Relaxed structures from a DFT study of Ru(EtCp)(dmpd) adsorbed on Ru(0001) precovered with 1.3 (EtCp) per nm²

They can include metastable forms and reference structures, such as a clean host or a free molecule. Learned potentials proposed many of the starting structures, and made any amorphous part.

A slab (C28H38Ru101), relaxed in rev-vdW-DF2 with the first 50 atoms held:
167
Lattice="13.5531 0 0 -6.7765 11.7373 0 0 0 30" pbc="T T F"
Ru 0 1.565 6
Ru 2.711 1.565 6
Ru 5.421 1.565 6
Ru 8.132 1.565 6
Ru 10.842 1.565 6
Ru -1.355 3.912 6
Ru 1.355 3.912 6
Ru 4.066 3.912 6
Ru 6.777 3.912 6
Ru 9.487 3.912 6
Ru -2.711 6.26 6
Ru 0 6.26 6
Ru 2.711 6.26 6
Ru 5.421 6.26 6
Ru 8.132 6.26 6
Ru -4.066 8.607 6
Ru -1.355 8.607 6
Ru 1.355 8.607 6
Ru 4.066 8.607 6
Ru 6.776 8.607 6
Ru -5.421 10.955 6
Ru -2.711 10.955 6
Ru 0 10.955 6
Ru 2.711 10.955 6
Ru 5.421 10.955 6
Ru 1.355 0.782 8.138
Ru 4.066 0.782 8.138
Ru 6.777 0.782 8.138
Ru 9.487 0.782 8.138
Ru 12.198 0.782 8.138
Ru 0 3.13 8.138
Ru 2.711 3.13 8.138
Ru 5.421 3.13 8.138
Ru 8.132 3.13 8.138
Ru 10.843 3.13 8.138
Ru -1.355 5.477 8.138
Ru 1.355 5.477 8.138
Ru 4.066 5.477 8.138
Ru 6.777 5.477 8.138
Ru 9.487 5.477 8.138
Ru -2.711 7.825 8.138
Ru 0 7.825 8.138
Ru 2.711 7.825 8.138
Ru 5.421 7.825 8.138
Ru 8.132 7.825 8.138
Ru -4.066 10.172 8.138
Ru -1.355 10.172 8.138
Ru 1.355 10.172 8.138
Ru 4.066 10.172 8.138
Ru 6.777 10.172 8.138
Ru -0.001 1.559 10.251
Ru 2.715 1.566 10.275
Ru 5.419 1.561 10.264
Ru 8.126 1.568 10.274
Ru 10.845 1.559 10.259
Ru -1.354 3.911 10.276
Ru 1.355 3.914 10.283
Ru 4.065 3.913 10.257
Ru 6.77 3.918 10.275
Ru 9.483 3.912 10.274
Ru -2.708 6.258 10.281
Ru -0.005 6.256 10.292
Ru 2.704 6.263 10.264
Ru 5.418 6.265 10.252
Ru 8.13 6.263 10.28
Ru -4.063 8.61 10.274
Ru -1.352 8.612 10.272
Ru 1.354 8.61 10.277
Ru 4.065 8.609 10.281
Ru 6.779 8.605 10.276
Ru -5.42 10.955 10.277
Ru -2.71 10.951 10.283
Ru 0 10.955 10.272
Ru 2.713 10.957 10.287
Ru 5.417 10.956 10.271
Ru 1.4 0.776 12.33
Ru 4.043 0.782 12.324
Ru 6.798 0.798 12.315
Ru 9.459 0.779 12.332
Ru 2.712 3.12 12.327
Ru 8.127 3.118 12.316
Ru -1.368 5.481 12.33
Ru 1.371 5.476 12.319
Ru 9.495 5.506 12.32
Ru -2.739 7.802 12.329
Ru 2.733 7.828 12.327
Ru 8.159 7.846 12.333
Ru 5.427 7.859 12.329
Ru 6.785 10.146 12.336
Ru -4.093 10.18 12.334
Ru 4.065 10.156 12.331
Ru 12.196 0.768 12.369
Ru 0.018 3.136 12.414
Ru 5.427 3.103 12.421
Ru 10.823 3.148 12.423
Ru 4.055 5.487 12.37
Ru 6.799 5.494 12.415
Ru -0.006 7.801 12.37
Ru -1.376 10.186 12.376
Ru 1.391 10.194 12.358
C 0.011 9.49 14.326
H 1.005 10.019 14.358
C 12.098 1.172 14.496
C -0.24 2.009 14.477
C 10.974 2.141 14.461
C -0.592 3.407 14.518
C 6.065 3.497 14.508
C 11.483 3.488 14.515
C 4.657 3.803 14.457
C 6.799 4.782 14.512
C 4.454 5.271 14.492
C 5.822 5.84 14.479
H 3.073 7.789 14.664
C -0.131 8.076 14.74
C -1.253 10.162 14.697
H 6.675 10.339 14.697
H 0.727 1.633 14.822
H 3.889 3.126 14.845
H 6.033 6.848 14.845
H 0.67 7.339 14.781
H -4.061 9.919 14.831
H -1.375 11.242 14.799
H 9.99 1.862 14.851
H 6.469 2.594 14.965
H 0.038 4.164 14.988
H 10.941 4.32 14.969
H 7.788 4.894 14.962
H 4.316 11.126 15.131
H 2.43 5.374 15.194
H 9.128 7.521 15.307
C -1.456 7.929 15.317
C -2.136 9.182 15.304
C 11.953 0.003 15.46
C 3.417 5.787 15.481
C 3.322 7.297 15.631
C 6.394 10.847 15.645
H -1.878 6.983 15.653
C -3.551 9.462 15.713
H 7.745 0.703 16.036
H 4.272 7.745 15.965
H -6.275 11.406 15.988
C -4.341 8.232 16.148
H 2.536 7.576 16.348
H 6.181 10.055 16.381
H 2.324 10.497 16.371
H 11.672 0.42 16.45
H 3.654 5.351 16.474
H 8.194 8.516 16.45
H -3.566 10.246 16.491
Ru -0.258 9.298 16.568
H 6.304 1.047 17.039
H -3.866 7.715 16.995
C 7.333 0.659 17.058
C 1.673 10.109 17.165
C 0.629 10.985 17.591
H 7.943 1.333 17.683
H 2.191 9.453 17.863
H -0.278 7.063 18.301
C 0.151 8.071 18.283
C -0.463 10.497 18.384
H 1.198 8.089 18.588
H -1.268 11.211 18.587
C -0.76 9.121 18.655
H -2.445 7.798 18.898
H -2.885 9.529 18.917
C -2.121 8.797 19.217
H -2.075 8.788 20.319

A slab (C28H38Ru101), relaxed in rev-vdW-DF2 with the first 50 atoms held:
167
Lattice="13.5531 0 0 -6.7765 11.7373 0 0 0 30" pbc="T T F"
Ru 0 1.565 6
Ru 2.711 1.565 6
Ru 5.421 1.565 6
Ru 8.132 1.565 6
Ru 10.842 1.565 6
Ru -1.355 3.912 6
Ru 1.355 3.912 6
Ru 4.066 3.912 6
Ru 6.777 3.912 6
Ru 9.487 3.912 6
Ru -2.711 6.26 6
Ru 0 6.26 6
Ru 2.711 6.26 6
Ru 5.421 6.26 6
Ru 8.132 6.26 6
Ru -4.066 8.607 6
Ru -1.355 8.607 6
Ru 1.355 8.607 6
Ru 4.066 8.607 6
Ru 6.776 8.607 6
Ru -5.421 10.955 6
Ru -2.711 10.955 6
Ru 0 10.955 6
Ru 2.711 10.955 6
Ru 5.421 10.955 6
Ru 1.355 0.782 8.138
Ru 4.066 0.782 8.138
Ru 6.777 0.782 8.138
Ru 9.487 0.782 8.138
Ru 12.198 0.782 8.138
Ru 0 3.13 8.138
Ru 2.711 3.13 8.138
Ru 5.421 3.13 8.138
Ru 8.132 3.13 8.138
Ru 10.843 3.13 8.138
Ru -1.355 5.477 8.138
Ru 1.355 5.477 8.138
Ru 4.066 5.477 8.138
Ru 6.777 5.477 8.138
Ru 9.487 5.477 8.138
Ru -2.711 7.825 8.138
Ru 0 7.825 8.138
Ru 2.711 7.825 8.138
Ru 5.421 7.825 8.138
Ru 8.132 7.825 8.138
Ru -4.066 10.172 8.138
Ru -1.355 10.172 8.138
Ru 1.355 10.172 8.138
Ru 4.066 10.172 8.138
Ru 6.777 10.172 8.138
Ru -0.004 1.563 10.274
Ru 2.706 1.567 10.281
Ru 5.421 1.565 10.274
Ru 8.129 1.561 10.279
Ru 10.843 1.569 10.277
Ru -1.353 3.906 10.293
Ru 1.353 3.908 10.274
Ru 4.07 3.906 10.273
Ru 6.772 3.906 10.275
Ru 9.487 3.917 10.268
Ru -2.71 6.263 10.275
Ru -0.001 6.265 10.286
Ru 2.713 6.259 10.262
Ru 5.424 6.26 10.257
Ru 8.128 6.257 10.266
Ru -4.072 8.611 10.274
Ru -1.355 8.602 10.253
Ru 1.359 8.61 10.275
Ru 4.068 8.611 10.268
Ru 6.769 8.606 10.272
Ru -5.425 10.954 10.287
Ru -2.719 10.953 10.273
Ru 0 10.953 10.268
Ru 2.716 10.954 10.295
Ru 5.42 10.954 10.266
Ru 1.362 0.775 12.344
Ru 4.052 0.816 12.331
Ru 6.748 0.794 12.323
Ru 12.231 0.752 12.33
Ru 0.033 3.134 12.34
Ru 2.685 3.107 12.337
Ru 5.424 3.074 12.343
Ru -1.337 5.452 12.324
Ru 1.346 5.463 12.327
Ru 9.483 5.51 12.315
Ru 2.705 7.847 12.322
Ru 8.146 7.835 12.319
Ru -4.122 10.191 12.345
Ru -1.356 10.203 12.347
Ru 1.396 10.156 12.335
Ru 4.078 10.162 12.333
Ru 6.776 10.187 12.342
Ru 9.497 0.755 12.363
Ru 8.131 3.121 12.355
Ru 10.862 3.149 12.379
Ru 4.04 5.467 12.352
Ru 6.791 5.484 12.373
Ru -2.711 7.799 12.399
Ru 0.007 7.818 12.418
Ru 5.422 7.829 12.428
C 9.378 2.424 14.319
H 8.354 2.908 14.351
C 5.531 4.998 14.415
C -2.483 9.179 14.444
C 4.237 5.685 14.478
C 6.61 5.958 14.496
C 4.566 7.126 14.5
C 5.991 7.3 14.543
C -0.65 7.708 14.54
C -2.129 7.778 14.52
C -0.152 9.059 14.473
C -1.278 10.009 14.479
C 9.568 1.015 14.717
C 10.595 3.144 14.734
H 5.634 3.949 14.724
H 8.788 0.254 14.753
H 10.661 4.227 14.829
H 0.846 9.345 14.82
H -3.459 9.569 14.756
H 0.012 2.352 14.902
H 3.858 7.87 14.877
H 6.409 0.163 14.97
H 7.566 5.74 14.974
H -0.106 6.896 15.022
H -2.756 7.045 15.031
H 6.485 8.165 14.987
H 4.651 0.154 15.057
H 2.957 4.074 15.091
H 2.184 5.659 15.107
C 10.886 0.91 15.324
C 3.129 5.135 15.349
C -1.232 11.284 15.292
C 11.505 2.2 15.355
H -0.661 4.659 15.496
H 4.576 11.713 15.635
C -0.65 2.507 15.786
C -0.456 3.931 16.299
H -0.328 1.762 16.532
Ru 9.657 2.167 16.597
H 0.583 4.087 16.622
H 7.214 3.696 16.658
C 3.449 5.272 16.845
H 8.699 5.547 16.764
C -1.15 11.025 16.802
H -1.124 4.148 17.147
H 4.371 4.727 17.1
H 3.595 6.327 17.125
H -2.013 10.435 17.148
H -0.235 10.47 17.062
C 7.811 3.082 17.343
H 5.636 0.237 17.359
H 2.635 4.867 17.466
C 9.168 5.216 17.702
H 10.236 5.477 17.672
H 7.217 2.359 17.899
C 8.942 3.74 17.922
H 2.636 11.424 17.912
C 9.108 0.725 18.09
H 8.072 0.814 18.419
H 11.712 0.116 18.473
H 8.698 5.794 18.516
C 10.136 1.583 18.606
C 9.976 3.008 18.591
H 12.285 1.748 18.916
H 10.846 3.591 18.912
C 11.467 1.024 19.042
H 11.424 0.74 20.107

A slab (C28H38Ru101), relaxed in rev-vdW-DF2 with the first 50 atoms held:
167
Lattice="13.5531 0 0 -6.7765 11.7373 0 0 0 30" pbc="T T F"
Ru 0 1.565 6
Ru 2.711 1.565 6
Ru 5.421 1.565 6
Ru 8.132 1.565 6
Ru 10.842 1.565 6
Ru -1.355 3.912 6
Ru 1.355 3.912 6
Ru 4.066 3.912 6
Ru 6.777 3.912 6
Ru 9.487 3.912 6
Ru -2.711 6.26 6
Ru 0 6.26 6
Ru 2.711 6.26 6
Ru 5.421 6.26 6
Ru 8.132 6.26 6
Ru -4.066 8.607 6
Ru -1.355 8.607 6
Ru 1.355 8.607 6
Ru 4.066 8.607 6
Ru 6.776 8.607 6
Ru -5.421 10.955 6
Ru -2.711 10.955 6
Ru 0 10.955 6
Ru 2.711 10.955 6
Ru 5.421 10.955 6
Ru 1.355 0.782 8.138
Ru 4.066 0.782 8.138
Ru 6.777 0.782 8.138
Ru 9.487 0.782 8.138
Ru 12.198 0.782 8.138
Ru 0 3.13 8.138
Ru 2.711 3.13 8.138
Ru 5.421 3.13 8.138
Ru 8.132 3.13 8.138
Ru 10.843 3.13 8.138
Ru -1.355 5.477 8.138
Ru 1.355 5.477 8.138
Ru 4.066 5.477 8.138
Ru 6.777 5.477 8.138
Ru 9.487 5.477 8.138
Ru -2.711 7.825 8.138
Ru 0 7.825 8.138
Ru 2.711 7.825 8.138
Ru 5.421 7.825 8.138
Ru 8.132 7.825 8.138
Ru -4.066 10.172 8.138
Ru -1.355 10.172 8.138
Ru 1.355 10.172 8.138
Ru 4.066 10.172 8.138
Ru 6.777 10.172 8.138
Ru 0.005 1.569 10.26
Ru 2.717 1.568 10.281
Ru 5.417 1.573 10.264
Ru 8.131 1.568 10.276
Ru 10.841 1.565 10.259
Ru -1.353 3.913 10.272
Ru 1.353 3.917 10.283
Ru 4.064 3.91 10.268
Ru 6.774 3.911 10.266
Ru 9.494 3.915 10.266
Ru -2.705 6.266 10.282
Ru -0.002 6.261 10.282
Ru 2.704 6.263 10.281
Ru 5.421 6.255 10.284
Ru 8.132 6.256 10.269
Ru -4.063 8.605 10.271
Ru -1.354 8.609 10.275
Ru 1.359 8.606 10.265
Ru 4.061 8.613 10.274
Ru 6.775 8.608 10.261
Ru 2.72 10.95 10.292
Ru -5.421 10.955 10.27
Ru -2.709 10.956 10.292
Ru -0.001 10.959 10.287
Ru 5.417 10.953 10.267
Ru 1.391 0.813 12.331
Ru 4.038 0.79 12.33
Ru 6.783 0.784 12.312
Ru 9.466 0.791 12.316
Ru 2.683 3.118 12.339
Ru 10.871 3.139 12.324
Ru 0.002 3.163 12.331
Ru -1.366 5.442 12.338
Ru 1.359 5.458 12.332
Ru 4.014 5.489 12.332
Ru 9.536 5.485 12.331
Ru -2.749 7.809 12.331
Ru 2.72 7.803 12.327
Ru 5.411 7.806 12.323
Ru 8.157 7.825 12.323
Ru -4.071 10.171 12.328
Ru 1.367 10.192 12.345
Ru 6.789 10.154 12.35
Ru 12.197 0.803 12.389
Ru 5.42 3.123 12.443
Ru 8.146 3.124 12.401
Ru 6.778 5.492 12.352
Ru -0.006 7.802 12.372
Ru -1.384 10.186 12.376
Ru 4.075 10.175 12.457
C 13.122 0.108 14.442
C 0.019 9.413 14.367
H 1.012 9.927 14.399
C 11.739 0.495 14.523
C 7.6 2.839 14.528
C 8.003 4.219 14.462
C 6.806 5.071 14.466
C 6.434 10.38 14.458
C 6.121 2.816 14.576
C 5.643 4.167 14.582
H 3.85 5.405 14.571
H 2.799 8.047 14.65
C 5.055 9.869 14.589
C 4.163 10.991 14.588
H 5.278 7.716 14.655
C -0.154 8.001 14.738
H 0.398 0.751 14.755
H 3.066 2.964 14.805
H 8.982 4.58 14.792
H 0.642 7.261 14.817
H -4.067 9.81 14.762
C -1.231 10.098 14.753
H -1.359 11.179 14.818
H 11.4 1.436 14.96
H 5.559 1.986 15.006
H 8.213 2.049 14.965
H 6.814 6.014 15.022
H 7.242 9.886 15.004
H 3.163 10.97 15.023
C 4.374 4.661 15.229
H 9.099 7.452 15.343
C -1.49 7.843 15.277
C 4.824 8.54 15.264
C -2.149 9.115 15.308
H -1.926 6.887 15.558
C 3.382 8.198 15.587
C 3.376 3.598 15.66
C -3.572 9.403 15.679
H 2.465 4.06 16.068
H 4.677 5.264 16.11
H 3.308 7.268 16.169
C -4.351 8.185 16.163
H 5.42 8.545 16.201
H 2.882 8.997 16.153
H 3.804 2.932 16.427
H -3.606 10.224 16.416
H 8.191 8.469 16.492
Ru -0.374 9.206 16.619
H 1.424 11.436 16.776
H 6.215 0.966 16.933
H -3.85 7.69 17.008
C 1.063 10.635 17.434
H 4.75 0.335 17.743
C 5.842 0.446 17.827
H 0.696 6.881 17.844
H 1.861 10.157 18.002
C -0.232 10.859 18.003
C 0.64 7.954 18.061
H -1.602 6.492 18.416
H 1.592 8.377 18.378
C -0.609 8.399 18.605
C -0.954 9.793 18.631
H 6.052 1.101 18.69
C -1.657 7.402 19.031
H -2.675 7.812 18.965
H -1.976 10.026 18.95
H -1.479 7.101 20.076

A slab (C28H38Ru101), relaxed in rev-vdW-DF2 with the first 50 atoms held:
167
Lattice="13.5531 0 0 -6.7765 11.7373 0 0 0 30" pbc="T T F"
Ru 0 1.565 6
Ru 2.711 1.565 6
Ru 5.421 1.565 6
Ru 8.132 1.565 6
Ru 10.842 1.565 6
Ru -1.355 3.912 6
Ru 1.355 3.912 6
Ru 4.066 3.912 6
Ru 6.777 3.912 6
Ru 9.487 3.912 6
Ru -2.711 6.26 6
Ru 0 6.26 6
Ru 2.711 6.26 6
Ru 5.421 6.26 6
Ru 8.132 6.26 6
Ru -4.066 8.607 6
Ru -1.355 8.607 6
Ru 1.355 8.607 6
Ru 4.066 8.607 6
Ru 6.776 8.607 6
Ru -5.421 10.955 6
Ru -2.711 10.955 6
Ru 0 10.955 6
Ru 2.711 10.955 6
Ru 5.421 10.955 6
Ru 1.355 0.782 8.138
Ru 4.066 0.782 8.138
Ru 6.777 0.782 8.138
Ru 9.487 0.782 8.138
Ru 12.198 0.782 8.138
Ru 0 3.13 8.138
Ru 2.711 3.13 8.138
Ru 5.421 3.13 8.138
Ru 8.132 3.13 8.138
Ru 10.843 3.13 8.138
Ru -1.355 5.477 8.138
Ru 1.355 5.477 8.138
Ru 4.066 5.477 8.138
Ru 6.777 5.477 8.138
Ru 9.487 5.477 8.138
Ru -2.711 7.825 8.138
Ru 0 7.825 8.138
Ru 2.711 7.825 8.138
Ru 5.421 7.825 8.138
Ru 8.132 7.825 8.138
Ru -4.066 10.172 8.138
Ru -1.355 10.172 8.138
Ru 1.355 10.172 8.138
Ru 4.066 10.172 8.138
Ru 6.777 10.172 8.138
Ru 0.002 1.567 10.255
Ru 2.705 1.559 10.268
Ru 5.423 1.56 10.263
Ru 8.129 1.558 10.266
Ru 10.84 1.562 10.265
Ru -1.358 3.917 10.272
Ru 1.347 3.911 10.282
Ru 4.072 3.914 10.282
Ru 6.779 3.918 10.258
Ru 9.476 3.91 10.286
Ru -2.709 6.264 10.285
Ru -0.002 6.254 10.274
Ru 2.704 6.261 10.281
Ru 5.42 6.266 10.263
Ru 8.126 6.261 10.268
Ru -4.063 8.604 10.282
Ru -1.353 8.61 10.274
Ru 1.357 8.607 10.272
Ru 4.063 8.608 10.282
Ru 6.777 8.603 10.276
Ru -5.42 10.947 10.266
Ru -2.712 10.953 10.28
Ru 0.001 10.952 10.284
Ru 2.712 10.954 10.28
Ru 5.423 10.951 10.274
Ru 4.051 0.777 12.318
Ru 6.794 0.778 12.324
Ru 9.485 0.772 12.328
Ru 12.171 0.771 12.349
Ru 2.721 3.151 12.316
Ru 10.829 3.162 12.326
Ru -1.368 5.469 12.33
Ru 1.372 5.472 12.331
Ru 4.027 5.514 12.33
Ru 9.526 5.5 12.326
Ru -2.74 7.809 12.333
Ru 2.749 7.808 12.335
Ru 8.133 7.841 12.338
Ru 5.416 7.857 12.337
Ru 4.054 10.15 12.335
Ru 6.793 10.118 12.342
Ru -4.065 10.162 12.33
Ru 1.376 0.783 12.396
Ru 0.002 3.136 12.431
Ru 5.405 3.123 12.354
Ru 8.146 3.136 12.394
Ru 6.778 5.496 12.422
Ru -0.006 7.794 12.363
Ru -1.373 10.201 12.379
Ru 1.393 10.19 12.36
C 0.147 0.297 14.423
C 6.861 2.702 14.44
C 0.066 9.478 14.362
H 1.091 9.94 14.377
C 12.377 0.935 14.471
C 1.185 1.298 14.517
C -0.905 2.386 14.486
C 0.514 2.618 14.547
C 5.568 3.388 14.479
C 7.943 3.661 14.512
C 5.895 4.829 14.491
C 7.319 5.002 14.543
H 0.588 7.273 14.733
C -0.169 8.06 14.711
C -1.148 10.214 14.739
H 7.064 10.994 14.743
H 6.971 1.66 14.759
H -3.962 10.12 14.779
H -1.645 3.104 14.851
H 3.474 3.296 14.945
H 5.184 5.58 14.851
H -1.208 11.295 14.857
H 2.138 1.114 15.012
H 8.89 3.446 15.012
H 0.959 3.497 15.014
H 7.807 5.868 14.988
H 10.328 0.839 15.104
H 4.333 1.758 15.105
H 4.381 11.018 15.083
C 11.291 0.348 15.344
C 4.421 2.845 15.301
H -4.482 7.769 15.3
C -1.512 7.98 15.267
C -2.102 9.278 15.299
H -2 7.052 15.561
C -3.499 9.652 15.687
C -4.377 8.489 16.129
H 8.293 0.412 16.262
H 8.168 8.841 16.394
H 2.498 9.986 16.427
H -3.473 10.454 16.446
Ru -0.225 9.185 16.588
C 11.612 0.491 16.84
C 4.577 3.107 16.806
H 4.578 4.187 17.018
H -3.957 7.963 16.999
H 12.571 0.008 17.08
H 11.689 1.551 17.129
H 6.851 0.873 17.213
H 5.523 2.693 17.186
C 1.802 9.659 17.208
C 7.821 0.358 17.255
H 3.75 2.652 17.372
H 10.834 0.023 17.461
C 0.905 10.66 17.698
H 2.214 8.887 17.855
H 8.471 0.914 17.953
H -0.589 6.898 18.2
C -0.015 7.831 18.238
H 1.021 7.677 18.539
C -0.252 10.307 18.468
C -0.761 8.983 18.667
H -0.934 11.127 18.716
H -2.621 7.911 18.869
H -2.805 9.687 18.947
C -2.156 8.842 19.221
H -2.116 8.789 20.322

A slab (C28H38Ru101), relaxed in rev-vdW-DF2 with the first 50 atoms held:
167
Lattice="13.5531 0 0 -6.7765 11.7373 0 0 0 30" pbc="T T F"
Ru 0 1.565 6
Ru 2.711 1.565 6
Ru 5.421 1.565 6
Ru 8.132 1.565 6
Ru 10.842 1.565 6
Ru -1.355 3.912 6
Ru 1.355 3.912 6
Ru 4.066 3.912 6
Ru 6.777 3.912 6
Ru 9.487 3.912 6
Ru -2.711 6.26 6
Ru 0 6.26 6
Ru 2.711 6.26 6
Ru 5.421 6.26 6
Ru 8.132 6.26 6
Ru -4.066 8.607 6
Ru -1.355 8.607 6
Ru 1.355 8.607 6
Ru 4.066 8.607 6
Ru 6.776 8.607 6
Ru -5.421 10.955 6
Ru -2.711 10.955 6
Ru 0 10.955 6
Ru 2.711 10.955 6
Ru 5.421 10.955 6
Ru 1.355 0.782 8.138
Ru 4.066 0.782 8.138
Ru 6.777 0.782 8.138
Ru 9.487 0.782 8.138
Ru 12.198 0.782 8.138
Ru 0 3.13 8.138
Ru 2.711 3.13 8.138
Ru 5.421 3.13 8.138
Ru 8.132 3.13 8.138
Ru 10.843 3.13 8.138
Ru -1.355 5.477 8.138
Ru 1.355 5.477 8.138
Ru 4.066 5.477 8.138
Ru 6.777 5.477 8.138
Ru 9.487 5.477 8.138
Ru -2.711 7.825 8.138
Ru 0 7.825 8.138
Ru 2.711 7.825 8.138
Ru 5.421 7.825 8.138
Ru 8.132 7.825 8.138
Ru -4.066 10.172 8.138
Ru -1.355 10.172 8.138
Ru 1.355 10.172 8.138
Ru 4.066 10.172 8.138
Ru 6.777 10.172 8.138
Ru -0.007 1.562 10.236
Ru 2.708 1.559 10.26
Ru 5.424 1.568 10.27
Ru 8.129 1.573 10.271
Ru 10.837 1.567 10.274
Ru -1.349 3.922 10.276
Ru 1.362 3.914 10.278
Ru 4.066 3.911 10.283
Ru 6.779 3.907 10.272
Ru 9.476 3.912 10.262
Ru -2.701 6.267 10.267
Ru 0.004 6.263 10.298
Ru 2.71 6.261 10.272
Ru 5.42 6.263 10.285
Ru 8.132 6.259 10.271
Ru -4.061 8.606 10.275
Ru -1.356 8.609 10.279
Ru 1.357 8.612 10.274
Ru 4.063 8.607 10.275
Ru 6.773 8.61 10.279
Ru -5.421 10.954 10.267
Ru -2.707 10.957 10.279
Ru 0.004 10.955 10.271
Ru 2.706 10.953 10.287
Ru 5.421 10.952 10.273
Ru 9.485 0.743 12.326
Ru 12.173 0.746 12.33
Ru 4.104 0.772 12.329
Ru 6.766 0.764 12.337
Ru 5.433 3.127 12.332
Ru 10.833 3.119 12.345
Ru -1.337 5.506 12.333
Ru 1.365 5.495 12.334
Ru 4.083 5.498 12.335
Ru 6.738 5.499 12.325
Ru 2.739 7.826 12.333
Ru 5.415 7.83 12.345
Ru 8.123 7.847 12.329
Ru -2.725 7.858 12.334
Ru -4.058 10.145 12.327
Ru 6.768 10.142 12.333
Ru -1.369 10.193 12.33
Ru 1.375 10.196 12.331
Ru 4.076 10.178 12.343
Ru 1.356 0.758 12.361
Ru 0.021 3.129 12.365
Ru 2.737 3.131 12.427
Ru 9.47 5.502 12.361
Ru -0.006 7.832 12.382
Ru 8.128 3.128 12.469
C 0.324 1.727 14.414
C 10.588 4.554 14.392
H 0.643 7.993 14.351
C 1.598 1.015 14.483
C 2.634 2.072 14.492
C 10.444 3.108 14.466
C 0.539 3.163 14.477
C 2.005 3.363 14.526
C 9.276 5.17 14.484
H 5.706 2.803 14.638
C 8.994 2.838 14.579
C 8.284 4.082 14.625
H -0.61 1.242 14.727
H -2.045 5.085 14.67
H -0.444 9.443 14.774
H 3.636 1.882 14.882
H 6.472 5.212 14.902
H 1.712 6.664 14.875
H 8.61 1.904 14.993
H 11.175 2.478 14.976
H -0.149 3.836 14.994
H 2.463 4.248 14.968
H 9.118 6.129 14.981
C -0.145 8.418 15.018
H -4.12 10.947 14.973
H -3.081 7.968 15.099
H -5.875 10.828 15.125
C -5.019 11.499 15.315
C 7.015 4.374 15.391
C 6.062 3.212 15.609
C -1.072 7.659 15.804
C 1.744 6.553 15.968
C -2.468 8.194 15.996
H 6.542 2.375 16.142
H -2.455 9.291 16.082
H 5.179 3.532 16.183
H 2.748 6.292 16.327
H 7.332 4.772 16.376
C -0.683 6.478 16.519
H 1.179 11 16.582
C 0.653 5.988 16.703
C 1.873 0.062 16.817
H -2.965 7.77 16.881
H 2.75 0.693 17.03
Ru 0.687 8.135 16.995
H 3.303 9.439 17.139
H 0.98 0.592 17.183
H -1.45 6.044 17.171
H 0.868 3.942 17.343
C 1.225 10.252 17.372
H -4.801 10.867 17.394
C 2.345 9.414 17.652
C 0.89 4.956 17.779
H 1.883 5.093 18.232
C 0.16 9.897 18.259
H -0.825 10.36 18.277
H 0.131 5.003 18.575
C 1.963 8.531 18.723
C 0.608 8.826 19.108
H -1.866 7.478 19.177
H 2.6 7.779 19.186
H -2.102 9.08 19.908
C -1.639 8.094 20.06
C -0.128 8.208 20.26
H 0.3 7.212 20.456
H -2.116 7.635 20.937
H 0.074 8.809 21.167
